Relaxed point defects in Sr2Mo3O8 (R3m)

Each is one defect in a periodic cell, named by the atoms that it adds and removes. Nearby atoms may have rearranged, and its site needn't be the most stable one. Unless it was free, the lattice is the bulk crystal's, which may come from another functional.

One O vacancy (Mo18O47Sr12, charge +2), loosely relaxed in r2SCAN:
77
Lattice="-2.9271 -8.4499 5.8403 -8.7814 1.69 5.8403 -8.7814 -1.69 -5.8403" pbc="T T T"
Sr -8.772 -1.696 -3.226
O -4.253 -0.886 -1.257
O -10.269 -6.007 -1.174
O -8.79 -3.244 -1.216
O -13.309 -0.887 -1.211
O -10.172 -0.899 -1.227
O -7.471 -0.874 -1.198
O -11.708 -3.394 -0.982
O -5.838 -3.317 -1.003
Mo -14.803 -0.31 -0.087
Mo -12.975 -7.528 0.043
Mo -11.664 -5.271 0.039
Mo -15.967 -2.554 0.004
Mo -13.353 -2.479 0.005
Mo -10.1 -2.432 0.023
Mo -7.5 -2.42 0.04
Mo -4.222 -2.405 0.02
Mo -8.837 -0.172 0.039
Mo -2.895 -0.178 0.018
Mo -10.369 -7.532 0.064
O -17.558 -1.811 1.028
O -13.253 -9.241 1.083
O -14.607 -6.894 1.071
O -16.217 -4.189 1.093
O -13.053 -4.17 1.055
O -10.339 -4.16 1.083
O -7.205 -4.147 1.053
O -4.458 -4.145 1.072
O -11.764 -1.779 1.067
O -5.85 -1.813 1.072
O -9.967 -9.288 1.164
O -8.655 -7.002 1.165
O -14.702 -1.708 1.429
O -11.668 -6.774 1.507
O -8.825 -1.678 1.492
O -2.905 -1.676 1.472
Sr -14.605 -5.075 2.582
Sr -8.754 -5.074 2.614
Sr -2.893 -5.076 2.634
Sr -5.856 -0.015 2.568
Sr -11.703 -0.031 2.665
Sr -14.65 -8.449 3.038
Sr -11.679 -3.385 3.027
Sr -5.83 -3.426 3.042
Sr -17.598 -3.328 3.002
Sr -8.828 -8.441 3.185
O -15.967 -4.171 4.546
O -7.286 0.701 4.548
O -14.683 -6.618 4.632
O -8.783 -6.637 4.634
O -13.254 -4.263 4.573
O -10.15 -4.307 4.616
O -7.423 -4.291 4.628
O -4.229 -4.311 4.623
O -11.717 -1.568 4.603
O -5.848 -1.611 4.572
O -10.337 0.768 4.587
O -2.854 -6.68 4.665
O -8.798 -1.742 4.839
O -11.741 -6.748 4.863
O -5.809 -6.749 4.852
O -17.471 -6.808 4.952
Mo -13.334 -5.774 5.849
Mo -15.926 -5.606 5.754
Mo -14.568 -3.47 5.846
Mo -10.093 -5.83 5.875
Mo -7.466 -5.822 5.876
Mo -8.807 -3.6 5.868
Mo -10.408 -0.766 5.852
O -7.194 -7.551 6.906
O -13.166 -7.512 6.92
O -10.4 -7.539 6.933
O -11.741 -5.173 6.908
O -10.146 -2.474 6.923
O -8.79 -5.092 7.337
O -14.669 -4.983 7.272
Sr -11.755 -6.733 8.842

One O vacancy (Mo18O47Sr12, charge +1, atomic moments summing to 0.5 μB), loosely relaxed in r2SCAN:
77
Lattice="-2.9271 -8.4499 5.8403 -8.7814 1.69 5.8403 -8.7814 -1.69 -5.8403" pbc="T T T"
Sr -8.776 -1.695 -3.228
O -10.307 -5.989 -1.2
O -8.78 -3.258 -1.223
O -13.275 -0.888 -1.211
O -10.151 -0.905 -1.223
O -7.44 -0.895 -1.215
O -4.286 -0.892 -1.239
O -11.7 -3.385 -0.982
O -5.846 -3.36 -0.999
Mo -12.991 -7.52 0.033
Mo -10.39 -7.52 0.039
Mo -11.686 -5.265 0.036
Mo -15.95 -2.485 0.013
Mo -13.334 -2.454 0.019
Mo -10.085 -2.441 0.026
Mo -7.484 -2.437 0.031
Mo -4.227 -2.431 0.015
Mo -14.702 -0.234 -0.02
Mo -8.8 -0.185 0.034
Mo -2.915 -0.183 0.015
O -17.564 -1.803 1.041
O -10.036 -9.257 1.134
O -13.263 -9.242 1.074
O -8.713 -6.956 1.13
O -14.618 -6.888 1.075
O -16.206 -4.166 1.082
O -13.06 -4.165 1.074
O -10.343 -4.165 1.085
O -7.208 -4.162 1.069
O -4.478 -4.163 1.07
O -11.726 -1.794 1.081
O -5.849 -1.816 1.077
O -11.688 -6.77 1.498
O -14.668 -1.694 1.459
O -8.792 -1.692 1.486
O -2.915 -1.688 1.468
Sr -14.626 -5.075 2.602
Sr -8.768 -5.071 2.617
Sr -2.908 -5.075 2.622
Sr -11.769 0.02 2.6
Sr -5.848 -0.005 2.596
Sr -14.634 -8.455 3.035
Sr -17.579 -3.356 3.015
Sr -11.694 -3.381 3.036
Sr -5.839 -3.399 3.04
Sr -8.817 -8.433 3.124
O -2.889 -6.662 4.638
O -14.657 -6.648 4.629
O -8.781 -6.636 4.625
O -13.267 -4.286 4.597
O -10.144 -4.292 4.617
O -7.418 -4.285 4.619
O -4.255 -4.296 4.618
O -15.989 -4.249 4.581
O -11.72 -1.557 4.584
O -5.841 -1.585 4.599
O -10.361 0.779 4.577
O -7.232 0.76 4.578
O -5.83 -6.752 4.849
O -8.781 -1.706 4.838
O -17.533 -6.772 4.886
O -11.718 -6.759 4.86
Mo -15.935 -5.738 5.82
Mo -10.411 -0.755 5.841
Mo -13.333 -5.81 5.859
Mo -10.086 -5.824 5.872
Mo -7.47 -5.819 5.871
Mo -8.789 -3.574 5.862
Mo -14.608 -3.53 5.857
O -13.111 -7.541 6.927
O -10.368 -7.543 6.926
O -7.202 -7.545 6.915
O -11.726 -5.188 6.916
O -10.144 -2.468 6.913
O -8.782 -5.071 7.328
O -14.654 -5.035 7.3
Sr -11.729 -6.758 8.862

One Sr vacancy (Mo18O48Sr11, charge -2), loosely relaxed in r2SCAN:
77
Lattice="-2.9271 -8.4499 5.8403 -8.7814 1.69 5.8403 -8.7814 -1.69 -5.8403" pbc="T T T"
Sr -8.808 -2.083 -3.183
O -10.133 -0.966 -1.222
O -7.452 -0.972 -1.225
O -13.236 -0.88 -1.239
O -4.306 -0.879 -1.218
O -10.284 -5.942 -1.077
O -8.782 -3.356 -1.087
O -11.691 -3.397 -0.95
O -5.856 -3.384 -0.949
Mo -15.947 -2.447 -0.084
Mo -13.34 -2.445 0.009
Mo -4.213 -2.444 0.023
Mo -14.648 -0.189 0.005
Mo -8.786 -0.207 0.033
Mo -2.908 -0.183 0.016
Mo -12.997 -7.509 0.056
Mo -10.411 -7.514 0.077
Mo -11.706 -5.267 0.081
Mo -10.077 -2.467 0.071
Mo -7.49 -2.464 0.073
O -17.557 -1.8 0.848
O -16.196 -4.164 0.852
O -13.231 -9.26 1.095
O -10.188 -9.307 1.096
O -14.635 -6.829 1.096
O -13.147 -4.169 1.095
O -4.416 -4.169 1.094
O -11.741 -1.813 1.097
O -5.821 -1.811 1.099
O -8.791 -6.935 1.176
O -10.387 -4.154 1.177
O -7.173 -4.155 1.181
O -14.688 -1.716 1.432
O -2.863 -1.711 1.45
O -11.726 -6.778 1.532
O -8.785 -1.67 1.517
Sr -8.776 -5.096 2.629
Sr -11.722 0.018 2.602
Sr -5.825 0.025 2.598
Sr -14.978 -4.889 2.657
Sr -2.588 -4.885 2.668
Sr -8.861 -8.517 3.048
Sr -14.535 -8.391 3.038
Sr -11.793 -3.412 3.037
Sr -5.767 -3.417 3.043
O -10.152 -4.327 4.546
O -5.807 -1.553 4.529
O -11.747 -1.55 4.541
O -10.374 0.824 4.542
O -7.185 0.822 4.525
O -8.769 -6.681 4.624
O -14.673 -6.6 4.619
O -2.896 -6.602 4.615
O -13.34 -4.278 4.605
O -7.401 -4.328 4.555
O -4.226 -4.287 4.62
O -8.779 -1.693 4.687
O -16.066 -4.239 4.756
O -11.714 -6.767 4.858
O -17.564 -6.738 4.884
O -5.834 -6.747 4.871
Mo -10.081 -5.815 5.85
Mo -8.78 -3.549 5.777
Mo -10.386 -0.757 5.771
Mo -15.947 -5.804 5.906
Mo -13.339 -5.804 5.877
Mo -7.469 -5.813 5.862
Mo -14.638 -3.568 5.916
O -10.148 -2.478 6.701
O -16.234 -7.568 6.935
O -13.069 -7.537 6.92
O -10.355 -7.536 6.921
O -11.697 -5.132 6.914
O -7.17 -7.521 6.955
O -8.785 -5.017 7.291
O -14.613 -5.087 7.363
Sr -11.722 -6.68 8.854

One Mo vacancy (Mo17O48Sr12, charge -2), loosely relaxed in r2SCAN:
77
Lattice="-2.9271 -8.4499 5.8403 -8.7814 1.69 5.8403 -8.7814 -1.69 -5.8403" pbc="T T T"
Sr -8.793 -1.654 -3.248
O -8.796 -3.248 -1.253
O -13.244 -0.978 -1.253
O -10.512 -5.789 -1.227
O -10.143 -0.879 -1.222
O -7.416 -0.894 -1.225
O -4.275 -0.903 -1.231
O -11.718 -3.363 -0.994
O -5.843 -3.365 -0.994
Mo -11.706 -5.236 -0.055
Mo -13.056 -7.511 -0.039
Mo -13.359 -2.463 0.006
Mo -7.486 -2.451 0.011
Mo -15.906 -2.449 0.036
Mo -10.091 -2.422 0.025
Mo -4.234 -2.436 0.031
Mo -8.774 -0.182 0.034
Mo -2.946 -0.181 0.044
Mo -14.632 -0.15 0.066
O -14.686 -6.868 1.025
O -13.324 -9.199 1.101
O -16.223 -4.205 1.088
O -13.061 -4.176 1.055
O -10.363 -4.163 1.065
O -7.239 -4.161 1.058
O -4.494 -4.128 1.095
O -17.58 -1.831 1.12
O -11.692 -1.813 1.086
O -5.868 -1.792 1.072
O -9.988 -9.478 1.197
O -8.472 -6.905 1.196
O -11.87 -6.678 1.297
O -14.616 -1.767 1.496
O -8.78 -1.702 1.49
O -2.942 -1.678 1.505
Sr -14.612 -5.085 2.617
Sr -8.825 -5.11 2.581
Sr -11.639 -0.004 2.628
Sr -2.981 -5.051 2.653
Sr -5.851 -0.001 2.651
Sr -8.757 -8.482 2.969
Sr -11.703 -3.352 3.013
Sr -5.943 -3.376 2.996
Sr -14.693 -8.417 3.075
Sr -17.559 -3.42 3.07
O -8.812 -6.658 4.603
O -14.516 -6.639 4.599
O -3.218 -6.602 4.63
O -15.972 -4.317 4.593
O -13.231 -4.268 4.581
O -10.171 -4.282 4.614
O -7.469 -4.293 4.591
O -4.423 -4.208 4.624
O -11.692 -1.566 4.631
O -5.869 -1.596 4.589
O -10.334 0.805 4.644
O -7.204 0.792 4.619
O -17.274 -6.92 4.826
O -11.665 -6.767 4.84
O -5.92 -6.753 4.854
O -8.797 -1.686 4.865
Mo -13.285 -5.786 5.85
Mo -15.949 -5.847 5.899
Mo -10.087 -5.825 5.866
Mo -7.523 -5.829 5.856
Mo -14.603 -3.595 5.853
Mo -8.801 -3.564 5.87
Mo -10.397 -0.739 5.897
O -16.079 -7.617 6.924
O -10.331 -7.544 6.933
O -7.245 -7.545 6.928
O -10.167 -2.485 6.948
O -13.007 -7.529 6.956
O -11.664 -5.173 6.955
O -8.795 -5.066 7.325
O -14.54 -5.042 7.326
Sr -11.663 -6.719 8.916

One Mo vacancy (Mo17O48Sr12, charge -1, atomic moments summing to 0.9 μB), loosely relaxed in r2SCAN:
77
Lattice="-2.9271 -8.4499 5.8403 -8.7814 1.69 5.8403 -8.7814 -1.69 -5.8403" pbc="T T T"
Sr -8.811 -1.659 -3.238
O -8.798 -3.251 -1.251
O -10.496 -5.802 -1.221
O -13.237 -0.992 -1.221
O -10.145 -0.881 -1.217
O -7.419 -0.898 -1.227
O -4.279 -0.906 -1.231
O -11.721 -3.371 -0.994
O -5.842 -3.374 -0.998
Mo -11.695 -5.249 -0.06
Mo -13.051 -7.517 -0.04
Mo -15.918 -2.455 0.028
Mo -13.342 -2.48 0.005
Mo -7.487 -2.453 0.012
Mo -10.085 -2.425 0.028
Mo -4.227 -2.437 0.029
Mo -8.773 -0.188 0.036
Mo -2.949 -0.186 0.048
Mo -14.657 -0.114 0.073
O -14.682 -6.87 1.03
O -13.068 -4.166 1.045
O -13.326 -9.201 1.1
O -16.208 -4.186 1.081
O -10.367 -4.162 1.065
O -7.234 -4.176 1.051
O -4.499 -4.147 1.086
O -17.566 -1.823 1.11
O -11.697 -1.813 1.079
O -5.865 -1.805 1.068
O -10.008 -9.468 1.184
O -8.494 -6.892 1.181
O -11.87 -6.675 1.299
O -14.585 -1.735 1.473
O -8.777 -1.705 1.493
O -2.941 -1.683 1.509
Sr -14.609 -5.089 2.614
Sr -8.826 -5.089 2.592
Sr -2.972 -5.047 2.649
Sr -11.648 -0.002 2.626
Sr -5.852 -0.009 2.644
Sr -8.765 -8.472 2.992
Sr -11.706 -3.354 3.015
Sr -5.936 -3.381 2.998
Sr -14.697 -8.417 3.078
Sr -17.555 -3.412 3.064
O -8.806 -6.651 4.604
O -14.505 -6.642 4.625
O -3.209 -6.603 4.629
O -15.973 -4.316 4.594
O -13.233 -4.264 4.586
O -10.167 -4.278 4.62
O -7.463 -4.288 4.597
O -4.413 -4.21 4.627
O -11.689 -1.567 4.63
O -5.873 -1.599 4.595
O -10.337 0.806 4.643
O -7.206 0.79 4.622
O -17.252 -6.933 4.812
O -11.666 -6.761 4.845
O -5.919 -6.753 4.86
O -8.792 -1.683 4.864
Mo -13.271 -5.796 5.848
Mo -14.604 -3.587 5.847
Mo -15.985 -5.839 5.908
Mo -10.077 -5.823 5.869
Mo -7.519 -5.822 5.864
Mo -8.799 -3.564 5.872
Mo -10.401 -0.736 5.895
O -16.101 -7.604 6.922
O -13.015 -7.528 6.949
O -10.335 -7.541 6.933
O -7.244 -7.544 6.93
O -11.677 -5.17 6.938
O -10.156 -2.477 6.948
O -14.552 -5.082 7.309
O -8.795 -5.061 7.333
Sr -11.673 -6.723 8.913

One interstitial O atom (Mo18O49Sr12, charge -2), loosely relaxed in r2SCAN:
79
Lattice="-2.9271 -8.4499 5.8403 -8.7814 1.69 5.8403 -8.7814 -1.69 -5.8403" pbc="T T T"
Sr -8.846 -1.781 -3.208
O -13.282 -0.87 -1.256
O -10.332 -6.018 -1.222
O -8.751 -3.236 -1.207
O -10.19 -0.903 -1.236
O -7.519 -0.83 -1.228
O -4.207 -0.838 -1.206
O -11.661 -3.375 -1.036
O -5.782 -3.045 -0.965
O -7.736 -5.978 -0.536
Mo -13.021 -7.496 -0.03
Mo -11.688 -5.257 -0.018
Mo -15.905 -2.502 0.002
Mo -13.311 -2.434 -0.031
Mo -10.073 -2.432 0.02
Mo -14.676 -0.222 0.019
Mo -2.843 -0.175 0.037
Mo -8.868 -0.137 0.044
Mo -10.428 -7.535 0.068
Mo -4.196 -2.363 0.058
Mo -7.465 -2.343 0.054
O -14.659 -6.917 0.981
O -16.123 -4.254 1.004
O -13.018 -4.136 0.998
O -4.507 -4.114 0.985
O -7.183 -4.017 1.044
O -11.719 -1.786 1.046
O -10.228 -9.357 1.061
O -13.246 -9.198 1.09
O -10.337 -4.166 1.072
O -17.495 -1.881 1.09
O -5.815 -1.701 1.128
O -8.968 -7.081 1.282
O -14.612 -1.724 1.43
O -11.791 -6.731 1.466
O -8.831 -1.65 1.509
O -2.823 -1.673 1.523
Sr -14.402 -5.174 2.531
Sr -8.709 -5.131 2.521
Sr -2.917 -5.007 2.559
Sr -11.689 -0.007 2.637
Sr -5.864 0.08 2.615
Sr -14.636 -8.423 3.017
Sr -5.85 -3.376 2.977
Sr -11.683 -3.325 3.021
Sr -8.83 -8.608 3.096
Sr -17.356 -3.492 3.129
O -15.098 -3.391 3.754
O -14.737 -6.606 4.546
O -10.105 -4.297 4.545
O -5.816 -1.574 4.542
O -8.815 -6.688 4.576
O -2.934 -6.64 4.585
O -13.03 -4.305 4.612
O -7.404 -4.337 4.551
O -4.273 -4.269 4.551
O -11.683 -1.529 4.623
O -7.24 0.746 4.598
O -10.276 0.779 4.62
O -5.829 -6.791 4.799
O -8.754 -1.722 4.825
O -17.596 -6.802 4.882
O -11.78 -6.738 4.867
Mo -14.664 -3.461 5.597
Mo -7.502 -5.87 5.806
Mo -10.121 -5.813 5.831
Mo -8.753 -3.601 5.827
Mo -15.969 -5.923 5.904
Mo -13.425 -5.723 5.858
Mo -10.355 -0.758 5.878
O -10.368 -7.527 6.903
O -7.185 -7.547 6.916
O -11.69 -5.164 6.927
O -10.076 -2.496 6.911
O -16.252 -7.61 6.989
O -13.108 -7.502 6.954
O -14.748 -4.902 7.241
O -8.774 -5.105 7.282
Sr -11.699 -6.727 8.848

One interstitial O atom (Mo18O49Sr12, charge -1, atomic moments summing to 0.9 μB), loosely relaxed in r2SCAN:
79
Lattice="-2.9271 -8.4499 5.8403 -8.7814 1.69 5.8403 -8.7814 -1.69 -5.8403" pbc="T T T"
Sr -8.846 -1.777 -3.215
O -10.329 -6.018 -1.22
O -8.752 -3.232 -1.206
O -13.28 -0.872 -1.245
O -10.196 -0.902 -1.233
O -7.522 -0.821 -1.23
O -4.201 -0.841 -1.21
O -11.662 -3.375 -1.028
O -5.783 -3.043 -0.972
O -7.715 -6.014 -0.533
Mo -13.015 -7.494 -0.028
Mo -11.687 -5.261 -0.014
Mo -15.905 -2.506 0.007
Mo -13.313 -2.437 -0.025
Mo -10.077 -2.432 0.02
Mo -14.683 -0.234 0.021
Mo -2.84 -0.172 0.033
Mo -8.866 -0.14 0.034
Mo -10.427 -7.531 0.07
Mo -4.189 -2.352 0.059
Mo -7.471 -2.326 0.052
O -14.658 -6.919 0.985
O -16.132 -4.256 1.014
O -13.01 -4.138 1.011
O -4.516 -4.118 0.97
O -7.189 -4.016 1.021
O -10.216 -9.358 1.062
O -13.246 -9.197 1.084
O -10.331 -4.162 1.069
O -17.497 -1.886 1.092
O -11.715 -1.791 1.051
O -5.819 -1.703 1.122
O -8.956 -7.086 1.278
O -14.615 -1.727 1.437
O -11.784 -6.734 1.47
O -2.824 -1.666 1.522
O -8.83 -1.641 1.505
Sr -14.421 -5.167 2.513
Sr -8.707 -5.133 2.523
Sr -2.929 -5.015 2.556
Sr -11.678 -0.02 2.646
Sr -5.864 0.079 2.612
Sr -14.641 -8.434 3.008
Sr -5.856 -3.38 2.98
Sr -11.68 -3.337 3.023
Sr -8.826 -8.61 3.096
Sr -17.383 -3.489 3.12
O -15.109 -3.37 3.767
O -5.815 -1.578 4.549
O -8.817 -6.689 4.577
O -14.708 -6.607 4.556
O -2.927 -6.642 4.592
O -10.111 -4.3 4.551
O -7.409 -4.336 4.555
O -4.271 -4.267 4.554
O -11.685 -1.536 4.63
O -7.237 0.741 4.601
O -10.273 0.772 4.62
O -13.019 -4.28 4.698
O -5.825 -6.787 4.798
O -11.79 -6.738 4.849
O -8.755 -1.727 4.833
O -17.58 -6.804 4.885
Mo -14.685 -3.386 5.57
Mo -7.502 -5.872 5.807
Mo -13.392 -5.761 5.836
Mo -10.115 -5.815 5.83
Mo -8.76 -3.606 5.831
Mo -15.977 -5.944 5.91
Mo -10.355 -0.761 5.88
O -7.186 -7.55 6.907
O -13.126 -7.483 6.939
O -10.382 -7.53 6.897
O -11.707 -5.182 6.929
O -10.081 -2.5 6.915
O -16.23 -7.599 6.983
O -14.748 -4.842 7.18
O -8.777 -5.114 7.284
Sr -11.694 -6.733 8.859

One interstitial Sr atom (Mo18O48Sr13, charge +2), loosely relaxed in r2SCAN:
79
Lattice="-2.9271 -8.4499 5.8403 -8.7814 1.69 5.8403 -8.7814 -1.69 -5.8403" pbc="T T T"
Sr -8.759 -1.666 -3.222
O -13.305 -0.883 -1.275
O -10.449 -5.921 -1.179
O -8.742 -3.273 -1.208
O -10.136 -0.933 -1.211
O -7.413 -0.912 -1.187
O -4.288 -0.948 -1.211
O -11.772 -3.375 -0.938
O -5.859 -3.324 -0.874
Mo -14.659 -0.081 -0.076
Mo -13.009 -7.574 0.009
Mo -10.429 -7.466 0.044
Mo -10.088 -2.467 0.041
Mo -15.962 -2.391 0.042
Mo -13.331 -2.374 0.044
Mo -8.793 -0.186 0.036
Mo -2.9 -0.235 0.017
Mo -11.793 -5.255 0.088
Mo -7.498 -2.419 0.094
Mo -4.205 -2.44 0.084
O -10.145 -9.195 1.036
O -14.635 -7.072 1.045
O -13.251 -9.307 1.052
O -8.785 -6.862 1.072
O -10.35 -4.19 1.076
O -7.211 -4.171 1.142
O -4.505 -4.177 1.14
O -17.566 -1.83 1.114
O -11.721 -1.811 1.118
O -5.85 -1.815 1.128
O -16.14 -4.105 1.245
O -13.138 -4.089 1.251
O -14.658 -1.338 1.424
O -11.76 -6.793 1.515
O -8.822 -1.686 1.511
O -2.877 -1.727 1.499
Sr -14.645 -5.505 2.578
Sr -8.74 -5.102 2.647
Sr -2.97 -5.097 2.64
Sr -11.699 0.036 2.61
Sr -5.895 0.003 2.619
Sr -14.621 -8.622 3.034
Sr -8.774 -8.459 3.033
Sr -11.502 -3.456 3.081
Sr -17.754 -3.438 3.075
Sr -5.864 -3.339 3.1
Sr -14.601 -2.77 3.065
O -8.803 -6.676 4.615
O -2.903 -6.634 4.615
O -13.295 -4.267 4.601
O -15.961 -4.24 4.593
O -11.753 -1.616 4.616
O -10.325 0.711 4.612
O -7.241 0.802 4.575
O -14.634 -6.703 4.663
O -10.054 -4.286 4.68
O -7.37 -4.331 4.675
O -4.345 -4.299 4.669
O -5.86 -1.558 4.698
O -5.838 -6.843 4.814
O -17.574 -6.668 4.802
O -11.7 -6.748 4.854
O -8.714 -1.735 4.906
Mo -7.481 -5.922 5.855
Mo -15.952 -5.798 5.852
Mo -13.311 -5.826 5.862
Mo -10.064 -5.844 5.898
Mo -8.703 -3.609 5.936
Mo -10.402 -0.816 5.866
Mo -14.635 -3.587 5.982
O -10.377 -7.55 6.928
O -7.208 -7.636 6.906
O -16.212 -7.508 6.864
O -13.075 -7.537 6.912
O -11.706 -5.187 6.909
O -10.135 -2.532 6.925
O -14.631 -5.132 7.343
O -8.732 -5.153 7.361
Sr -11.743 -6.747 8.876

One interstitial Mo atom (Mo19O48Sr12, charge +4), loosely relaxed in r2SCAN:
79
Lattice="-2.9271 -8.4499 5.8403 -8.7814 1.69 5.8403 -8.7814 -1.69 -5.8403" pbc="T T T"
Sr -8.743 -1.754 -3.259
O -10.34 -5.929 -1.49
O -7.403 -0.98 -1.279
O -10.1 -0.913 -1.297
O -4.339 -0.926 -1.2
O -13.265 -0.845 -1.171
O -8.825 -3.414 -1.149
O -5.871 -3.383 -0.953
O -11.675 -3.343 -0.995
Mo -9.071 -5.212 -0.073
Mo -11.596 -5.049 -0.075
Mo -13.035 -7.673 -0.027
Mo -10.372 -7.491 -0.047
Mo -4.237 -2.461 0.024
Mo -15.943 -2.425 -0.04
Mo -13.37 -2.397 0.047
Mo -7.437 -2.386 0.033
Mo -10.084 -2.281 0.043
Mo -14.685 -0.168 0.018
Mo -2.97 -0.247 0.015
Mo -8.749 -0.14 -0.019
O -13.208 -9.23 1.034
O -7.438 -4.291 0.982
O -16.166 -4.156 0.999
O -17.579 -1.794 0.973
O -10.166 -9.173 1.056
O -14.604 -6.936 1.067
O -4.594 -4.202 1.11
O -13.008 -4.08 1.061
O -5.925 -1.879 1.139
O -11.644 -1.786 1.1
O -8.764 -6.756 1.156
O -10.224 -4.188 1.197
O -11.815 -6.645 1.256
O -14.715 -1.675 1.468
O -2.922 -1.726 1.467
O -8.773 -1.573 1.46
Sr -14.602 -5.081 2.517
Sr -2.944 -5.128 2.56
Sr -11.712 0.029 2.617
Sr -5.852 0.025 2.614
Sr -17.499 -3.36 2.768
Sr -8.682 -5.062 2.908
Sr -14.633 -8.469 3.036
Sr -8.803 -8.433 3.046
Sr -11.689 -3.383 3.063
Sr -5.797 -3.397 3.132
O -2.919 -6.673 4.526
O -14.663 -6.623 4.542
O -13.34 -4.26 4.544
O -10.13 -4.293 4.637
O -11.761 -1.591 4.607
O -5.812 -1.533 4.592
O -10.387 0.77 4.598
O -7.21 0.817 4.574
O -8.739 -6.68 4.678
O -7.356 -4.292 4.686
O -16.178 -4.239 4.692
O -11.667 -6.757 4.797
O -5.819 -6.772 4.836
O -4.249 -4.331 4.75
O -8.786 -1.707 4.813
O -17.557 -6.718 4.876
Mo -13.302 -5.831 5.807
Mo -14.584 -3.583 5.85
Mo -10.424 -0.779 5.821
Mo -15.863 -5.915 5.858
Mo -10.06 -5.826 5.88
Mo -7.465 -5.832 5.924
Mo -8.77 -3.579 5.873
O -13.081 -7.56 6.815
O -10.345 -7.557 6.886
O -7.164 -7.579 6.941
O -16.219 -7.489 6.949
O -11.714 -5.22 6.861
O -10.149 -2.485 6.874
O -14.561 -5.128 7.281
O -8.774 -5.06 7.358
Sr -11.741 -6.808 8.838

One interstitial Mo atom (Mo19O48Sr12, charge +3, atomic moments summing to 0.9 μB), loosely relaxed in r2SCAN:
79
Lattice="-2.9271 -8.4499 5.8403 -8.7814 1.69 5.8403 -8.7814 -1.69 -5.8403" pbc="T T T"
Sr -8.78 -1.738 -3.26
O -10.271 -6.02 -1.458
O -7.405 -0.958 -1.274
O -10.115 -0.905 -1.281
O -8.813 -3.374 -1.215
O -13.253 -0.87 -1.183
O -4.335 -0.911 -1.209
O -11.645 -3.36 -0.968
O -5.871 -3.38 -0.963
Mo -9.059 -5.136 -0.076
Mo -13 -7.595 -0.02
Mo -10.441 -7.55 -0.033
Mo -11.575 -5.161 -0.026
Mo -15.927 -2.437 -0.039
Mo -13.34 -2.437 0.039
Mo -7.446 -2.382 0.023
Mo -4.234 -2.441 0.014
Mo -10.083 -2.323 0.042
Mo -14.659 -0.194 0.012
Mo -2.952 -0.21 0.012
Mo -8.767 -0.141 -0.013
O -13.242 -9.236 1.025
O -7.432 -4.272 0.992
O -16.168 -4.163 0.997
O -17.569 -1.795 0.978
O -10.158 -9.193 1.078
O -14.599 -6.911 1.071
O -8.762 -6.748 1.103
O -4.594 -4.197 1.101
O -13.012 -4.126 1.057
O -5.922 -1.861 1.123
O -11.665 -1.778 1.091
O -10.233 -4.139 1.23
O -11.769 -6.677 1.375
O -14.682 -1.707 1.464
O -2.919 -1.707 1.461
O -8.762 -1.58 1.461
Sr -14.609 -5.072 2.534
Sr -2.948 -5.099 2.572
Sr -11.719 0.028 2.619
Sr -5.847 0.019 2.615
Sr -17.503 -3.369 2.773
Sr -8.719 -5.084 2.896
Sr -14.628 -8.467 3.022
Sr -8.807 -8.427 3.037
Sr -11.696 -3.372 3.046
Sr -5.835 -3.393 3.1
O -2.931 -6.678 4.533
O -14.662 -6.625 4.544
O -13.329 -4.26 4.548
O -10.145 -4.296 4.637
O -11.755 -1.581 4.606
O -5.809 -1.547 4.58
O -10.383 0.78 4.586
O -7.201 0.813 4.581
O -8.747 -6.68 4.684
O -7.376 -4.294 4.666
O -4.268 -4.307 4.673
O -16.154 -4.247 4.673
O -11.679 -6.755 4.813
O -5.83 -6.769 4.843
O -8.783 -1.702 4.807
O -17.556 -6.764 4.879
Mo -15.876 -5.907 5.849
Mo -13.314 -5.822 5.821
Mo -14.583 -3.586 5.849
Mo -10.42 -0.762 5.819
Mo -10.063 -5.823 5.889
Mo -7.455 -5.826 5.916
Mo -8.78 -3.573 5.865
O -13.082 -7.559 6.835
O -10.347 -7.551 6.896
O -7.183 -7.564 6.938
O -16.216 -7.485 6.948
O -11.722 -5.211 6.878
O -10.154 -2.478 6.871
O -14.578 -5.119 7.29
O -8.772 -5.048 7.353
Sr -11.733 -6.808 8.837
